Relaxed structures: Fm-3m NaCl(100) on Pm-3m KZnF3(100)

5 cells of NaCl(100) on 5 of KZnF3(100), with [03-1] along [012]; the film is strained by +2.8% and +2.8% in the plane and −0.9% along its normal. The learned potential PET-MAD placed the film on the substrate, for up to three pairs of terminations. DFT then relaxed up to 6 Å on each side of the interface, with the rest of the substrate held and the rest of the film rigid, and the same atoms of each slab alone.

The interface (35 Cl, 75 F, 25 K, 35 Na and 25 Zn atoms), relaxed in r2SCAN+rVV10:
195
Lattice="4.0344 8.0688 0 -8.0688 4.0344 0 0 0 50.4" pbc="T T F"
F -2.022 2.016 6.585
F -6.057 6.05 6.585
F -2.022 6.05 6.585
F 2.012 6.05 6.585
F -2.022 10.085 6.585
K -4.037 4.032 6.753
K -0.003 4.032 6.753
K -4.037 8.067 6.753
K -0.003 8.067 6.753
K 4.032 8.067 6.753
Zn -2.021 2.017 8.578
F -0.003 2.015 8.621
F -6.055 4.034 8.621
F -2.021 4.034 8.621
F 2.014 4.034 8.621
F -4.037 6.049 8.621
F -0.003 6.049 8.621
Zn -6.055 6.051 8.578
Zn -2.021 6.051 8.578
Zn 2.014 6.051 8.578
F -2.021 8.069 8.621
F 2.014 8.069 8.621
F -4.037 10.083 8.621
Zn -2.021 10.086 8.578
F -0.003 10.083 8.621
F -2.018 2.016 10.607
K -4.036 4.03 10.643
K -0.002 4.031 10.643
F -6.053 6.05 10.607
F -2.018 6.05 10.607
F 2.016 6.05 10.607
K -4.036 8.065 10.643
K -0.002 8.065 10.643
K 4.033 8.065 10.643
F -2.018 10.085 10.607
F -4.034 2.017 12.623
Zn -2.017 2.017 12.623
F 0 2.017 12.623
F -6.052 4.034 12.623
F -2.017 4.034 12.623
F 2.017 4.034 12.623
Zn -6.052 6.052 12.623
F -4.034 6.052 12.623
Zn -2.017 6.052 12.623
F 0 6.052 12.623
Zn 2.017 6.052 12.623
F -2.017 8.069 12.623
F 2.017 8.069 12.623
F -4.034 10.086 12.623
Zn -2.017 10.086 12.623
K 0 0 14.64
F -2.017 2.017 14.64
K -4.034 4.034 14.64
K 0 4.034 14.64
F -6.052 6.052 14.64
F -2.017 6.052 14.64
F 2.017 6.052 14.64
K -4.034 8.069 14.64
K 0 8.069 14.64
F -2.017 10.086 14.64
F -4.034 2.017 16.657
Zn -2.017 2.017 16.657
F 0 2.017 16.657
F -6.052 4.034 16.657
F -2.017 4.034 16.657
F 2.017 4.034 16.657
Zn -6.052 6.052 16.657
F -4.034 6.052 16.657
Zn -2.017 6.052 16.657
F 0 6.052 16.657
Zn 2.017 6.052 16.657
F -2.017 8.069 16.657
F 2.017 8.069 16.657
F -4.034 10.086 16.657
Zn -2.017 10.086 16.657
K 0 0 18.675
F -2.017 2.017 18.675
K -4.034 4.034 18.675
K 0 4.034 18.675
F -6.052 6.052 18.675
F -2.017 6.052 18.675
F 2.017 6.052 18.675
K -4.034 8.069 18.675
K 0 8.069 18.675
F -2.017 10.086 18.675
F -0.002 2.003 20.647
F -4.072 10.092 20.587
Zn -2.021 10.084 20.618
F -4.021 2.013 20.727
Zn -2.007 2.032 20.708
F -2.031 4.047 20.652
F 2.008 4.037 20.715
F -6.03 4.061 20.688
Zn -2.005 6.049 20.695
F 0.03 6.032 20.724
Zn 2.026 6.039 20.716
Zn -6.069 6.068 20.716
F -4.042 6.081 20.742
F -1.99 8.042 20.655
F 2.008 8.065 20.759
F -2.288 10.041 22.521
K -3.995 4.124 22.646
K -0.036 0.033 22.704
F -1.85 2.14 22.727
F -1.929 5.968 22.732
K 0.056 7.972 22.679
F 2.075 5.952 22.839
F -6.182 6.156 22.777
K -4.084 8.035 22.75
K 0.029 4.069 22.9
F -4.055 2.05 24.22
F -6.055 3.97 24.41
Zn -1.944 10.075 24.405
F -1.907 8.102 24.486
F -4.062 6.054 24.61
F 2.044 8.067 24.608
Zn -2.129 2.029 24.731
Zn -2.055 6.131 24.744
Zn -6.078 5.948 24.796
F -2.187 4.095 24.949
Zn 2.116 6.077 24.87
F -3.83 10.008 24.95
F -0.092 1.96 25
F -0.005 6.139 24.979
F -6.005 8.05 25.029
Cl -3.313 1.66 27.056
Na -3.081 4.383 27.13
Na -0.555 1.361 27.232
Cl -5.91 5.051 27.152
Na -0.036 6.885 27.194
Cl -2.734 7.169 27.216
Na -2.806 9.979 27.218
Cl 2.619 6.503 27.295
Na -5.696 7.796 27.293
Cl -0.327 4.104 27.51
Na 0.492 9.738 29.945
Cl -2.387 10.141 29.891
Cl -0.721 1.212 30.006
Cl -3.222 4.455 30
Na -5.979 4.921 30.006
Cl 0.023 6.976 30.026
Na -2.765 7.251 30.003
Cl -5.542 7.733 30.036
Na -0.37 4.107 30.091
Na 2.817 6.516 30.06
Na -0.765 1.264 32.761
Cl -0.362 4.088 32.761
Na -3.186 4.491 32.761
Cl -6.01 4.895 32.761
Cl 2.866 6.509 32.761
Na 0.042 6.912 32.761
Cl -2.782 7.316 32.761
Na -5.606 7.719 32.761
Cl 0.445 9.736 32.761
Na -2.379 10.14 32.761
Cl -0.765 1.264 35.511
Na -0.362 4.088 35.511
Cl -3.186 4.491 35.511
Na -6.01 4.895 35.511
Na 2.866 6.509 35.511
Cl 0.042 6.912 35.511
Na -2.782 7.316 35.511
Cl -5.606 7.719 35.511
Na 0.445 9.736 35.511
Cl -2.379 10.14 35.511
Na -0.765 1.264 38.262
Cl -0.362 4.088 38.262
Na -3.186 4.491 38.262
Cl -6.01 4.895 38.262
Cl 2.866 6.509 38.262
Na 0.042 6.912 38.262
Cl -2.782 7.316 38.262
Na -5.606 7.719 38.262
Cl 0.445 9.736 38.262
Na -2.379 10.14 38.262
Cl -0.764 1.262 41.003
Na -0.348 4.095 41.033
Cl -3.185 4.49 41.003
Na -5.996 4.902 41.033
Na 2.88 6.515 41.033
Cl 0.043 6.911 41.003
Na -2.768 7.322 41.033
Cl -5.605 7.718 41.003
Na 0.459 9.743 41.033
Cl -2.378 10.138 41.003
Na -0.759 1.265 43.714
Na -3.18 4.492 43.714
Na 0.048 6.913 43.714
Na -5.601 7.72 43.714
Na -2.373 10.141 43.714
Cl -0.357 4.086 43.815
Cl -6.005 4.893 43.815
Cl 2.87 6.507 43.815
Cl -2.778 7.314 43.815
Cl 0.45 9.734 43.815

The strained slab of Fm-3m NaCl(100) alone (35 Cl and 35 Na atoms), relaxed in r2SCAN+rVV10:
70
Lattice="4.0344 8.0688 0 -8.0688 4.0344 0 0 0 30.24" pbc="T T F"
Cl -0.354 4.087 6.815
Cl -5.996 4.893 6.817
Cl 2.872 6.509 6.823
Cl -2.773 7.315 6.817
Cl 0.453 9.734 6.819
Na -0.749 1.262 6.916
Na -3.173 4.492 6.919
Na 0.049 6.915 6.918
Na -5.592 7.719 6.921
Na -2.365 10.139 6.922
Cl -0.759 1.262 9.627
Na -0.353 4.084 9.588
Cl -3.179 4.488 9.628
Na -6.005 4.894 9.593
Na 2.872 6.507 9.592
Cl 0.037 6.912 9.628
Na -2.77 7.307 9.593
Cl -5.601 7.716 9.628
Na 0.456 9.733 9.594
Cl -2.377 10.139 9.627
Na -0.765 1.264 12.371
Cl -0.362 4.088 12.371
Na -3.186 4.491 12.371
Cl -6.01 4.895 12.371
Cl 2.866 6.509 12.371
Na 0.042 6.912 12.371
Cl -2.782 7.316 12.371
Na -5.606 7.719 12.371
Cl 0.445 9.736 12.371
Na -2.379 10.14 12.371
Cl -0.765 1.264 15.122
Na -0.362 4.088 15.122
Cl -3.186 4.491 15.122
Na -6.01 4.895 15.122
Na 2.866 6.509 15.122
Cl 0.042 6.912 15.122
Na -2.782 7.316 15.122
Cl -5.606 7.719 15.122
Na 0.445 9.736 15.122
Cl -2.379 10.14 15.122
Na -0.765 1.264 17.872
Cl -0.362 4.088 17.872
Na -3.186 4.491 17.872
Cl -6.01 4.895 17.872
Cl 2.866 6.509 17.872
Na 0.042 6.912 17.872
Cl -2.782 7.316 17.872
Na -5.606 7.719 17.872
Cl 0.445 9.736 17.872
Na -2.379 10.14 17.872
Cl -0.764 1.262 20.613
Na -0.348 4.095 20.643
Cl -3.185 4.49 20.613
Na -5.996 4.902 20.643
Na 2.88 6.515 20.643
Cl 0.043 6.911 20.613
Na -2.768 7.322 20.643
Cl -5.605 7.718 20.613
Na 0.459 9.743 20.643
Cl -2.378 10.138 20.613
Na -0.759 1.265 23.325
Na -3.18 4.492 23.325
Na 0.048 6.913 23.325
Na -5.601 7.72 23.325
Na -2.373 10.141 23.325
Cl -0.357 4.086 23.425
Cl -6.005 4.893 23.425
Cl 2.87 6.507 23.425
Cl -2.778 7.314 23.425
Cl 0.45 9.734 23.425

The interface (35 Cl, 75 F, 25 K, 35 Na and 25 Zn atoms), relaxed in r2SCAN+rVV10:
195
Lattice="4.0344 8.0688 0 -8.0688 4.0344 0 0 0 51.2" pbc="T T F"
F -4.041 2.02 6.819
F -0.006 2.02 6.819
F -6.061 4.033 6.816
F -2.027 4.033 6.816
F 2.008 4.033 6.816
F -4.041 6.055 6.819
F -0.006 6.055 6.819
F -2.027 8.067 6.816
F 2.008 8.067 6.816
F -4.041 10.089 6.819
Zn -2.025 2.018 6.884
Zn -6.059 6.052 6.884
Zn -2.025 6.052 6.884
Zn 2.01 6.052 6.884
Zn -2.025 10.087 6.884
K -4.039 4.034 8.803
K -0.005 4.034 8.803
K -4.039 8.068 8.803
K -0.005 8.068 8.803
K 4.029 8.068 8.803
F -2.021 2.017 8.871
F -6.055 6.051 8.871
F -2.021 6.051 8.871
F 2.013 6.051 8.871
F -2.021 10.085 8.871
Zn -2.021 2.019 10.886
F -0.004 2.017 10.881
F -6.056 4.036 10.883
F -2.022 4.036 10.883
F 2.013 4.036 10.883
Zn -6.055 6.053 10.886
F -4.038 6.051 10.881
Zn -2.021 6.053 10.886
F -0.004 6.051 10.881
Zn 2.013 6.053 10.886
F -2.022 8.071 10.883
F 2.013 8.071 10.883
F -4.038 10.085 10.881
Zn -2.021 10.088 10.886
F -0.004 10.085 10.881
K 0 0 12.896
F -2.017 2.017 12.896
K -4.034 4.034 12.896
K 0 4.034 12.896
F -6.052 6.052 12.896
F -2.017 6.052 12.896
F 2.017 6.052 12.896
K -4.034 8.069 12.896
K 0 8.069 12.896
F -2.017 10.086 12.896
F -4.034 2.017 14.913
Zn -2.017 2.017 14.913
F 0 2.017 14.913
F -6.052 4.034 14.913
F -2.017 4.034 14.913
F 2.017 4.034 14.913
Zn -6.052 6.052 14.913
F -4.034 6.052 14.913
Zn -2.017 6.052 14.913
F 0 6.052 14.913
Zn 2.017 6.052 14.913
F -2.017 8.069 14.913
F 2.017 8.069 14.913
F -4.034 10.086 14.913
Zn -2.017 10.086 14.913
K 0 0 16.93
F -2.017 2.017 16.93
K -4.034 4.034 16.93
K 0 4.034 16.93
F -6.052 6.052 16.93
F -2.017 6.052 16.93
F 2.017 6.052 16.93
K -4.034 8.069 16.93
K 0 8.069 16.93
F -2.017 10.086 16.93
F -4.034 2.017 18.948
Zn -2.017 2.017 18.948
F 0 2.017 18.948
F -6.052 4.034 18.948
F -2.017 4.034 18.948
F 2.017 4.034 18.948
Zn -6.052 6.052 18.948
F -4.034 6.052 18.948
Zn -2.017 6.052 18.948
F 0 6.052 18.948
Zn 2.017 6.052 18.948
F -2.017 8.069 18.948
F 2.017 8.069 18.948
F -4.034 10.086 18.948
Zn -2.017 10.086 18.948
K 0.002 0.006 20.935
K -4.034 4.038 20.927
K 0.007 4.029 20.936
K -4.043 8.064 20.925
K 0.013 8.066 20.916
F -2.032 10.127 20.945
F -1.97 2.03 20.967
F -2.029 6.013 20.951
F 2.028 6.027 20.965
F -6.072 6.059 20.988
F -2.02 8.052 22.813
F -4.04 2.037 22.857
F 0.031 6.029 22.901
F 2.044 8.092 22.918
F -4.035 10.082 22.916
Zn -2.035 2.024 23.007
F -6.062 4.039 22.992
F -2 4.035 22.955
Zn -6.046 6.043 23.04
F -4.044 6.043 22.97
Zn -2 6.056 22.965
Zn 2.03 6.064 22.997
F -6.057 8.049 23.035
Zn -2.013 10.065 22.954
F 0.006 2.02 23.069
K 0.003 8.057 24.74
K -8.019 4.013 24.822
K -0.029 4.016 24.821
K -4.026 4.052 24.8
K -4.035 8.085 24.79
F -1.921 6.126 24.925
F -2.01 9.917 24.907
F -2.218 2.064 25.004
F 2.067 6.17 24.98
F -5.983 5.981 25.117
Na -5.812 5.785 27.499
Cl -0.476 2.144 27.766
Na -3.219 2.452 27.773
Cl -2.988 5.28 27.796
Cl -5.347 8.533 27.795
Cl -2.203 11.054 27.796
Na 3.023 7.242 27.91
Cl 0.26 7.758 27.851
Na -2.5 8.223 27.904
Na -0.185 4.999 27.997
Na -2.131 11.033 30.542
Na -0.499 2.096 30.551
Cl -3.337 2.498 30.56
Cl -0.138 4.946 30.633
Na -3.01 5.324 30.555
Cl -5.785 5.752 30.558
Cl 3.08 7.338 30.601
Na 0.271 7.779 30.618
Cl -2.542 8.167 30.598
Na -5.367 8.522 30.573
Cl -0.534 2.11 33.343
Na -3.358 2.513 33.343
Na -0.13 4.934 33.343
Cl -2.954 5.337 33.343
Na -5.779 5.741 33.343
Na 3.097 7.355 33.343
Cl 0.273 7.758 33.343
Na -2.551 8.161 33.343
Cl -5.375 8.565 33.343
Cl -2.148 10.986 33.343
Na -0.534 2.11 36.094
Cl -3.358 2.513 36.094
Cl -0.13 4.934 36.094
Na -2.954 5.337 36.094
Cl -5.779 5.741 36.094
Cl 3.097 7.355 36.094
Na 0.273 7.758 36.094
Cl -2.551 8.161 36.094
Na -5.375 8.565 36.094
Na -2.148 10.986 36.094
Cl -0.534 2.11 38.844
Na -3.358 2.513 38.844
Na -0.13 4.934 38.844
Cl -2.954 5.337 38.844
Na -5.779 5.741 38.844
Na 3.097 7.355 38.844
Cl 0.273 7.758 38.844
Na -2.551 8.161 38.844
Cl -5.375 8.565 38.844
Cl -2.148 10.986 38.844
Na -0.52 2.116 41.615
Cl -3.357 2.512 41.585
Cl -0.129 4.933 41.585
Na -2.94 5.344 41.615
Cl -5.778 5.739 41.585
Cl 3.098 7.353 41.585
Na 0.287 7.765 41.615
Cl -2.55 8.16 41.585
Na -5.361 8.572 41.615
Na -2.134 10.992 41.615
Na -3.352 2.514 44.297
Na -0.124 4.935 44.297
Na -5.773 5.742 44.297
Na 3.103 7.355 44.297
Na -2.545 8.162 44.297
Cl -0.529 2.108 44.398
Cl -2.95 5.335 44.398
Cl 0.277 7.756 44.398
Cl -5.371 8.563 44.398
Cl -2.143 10.984 44.398
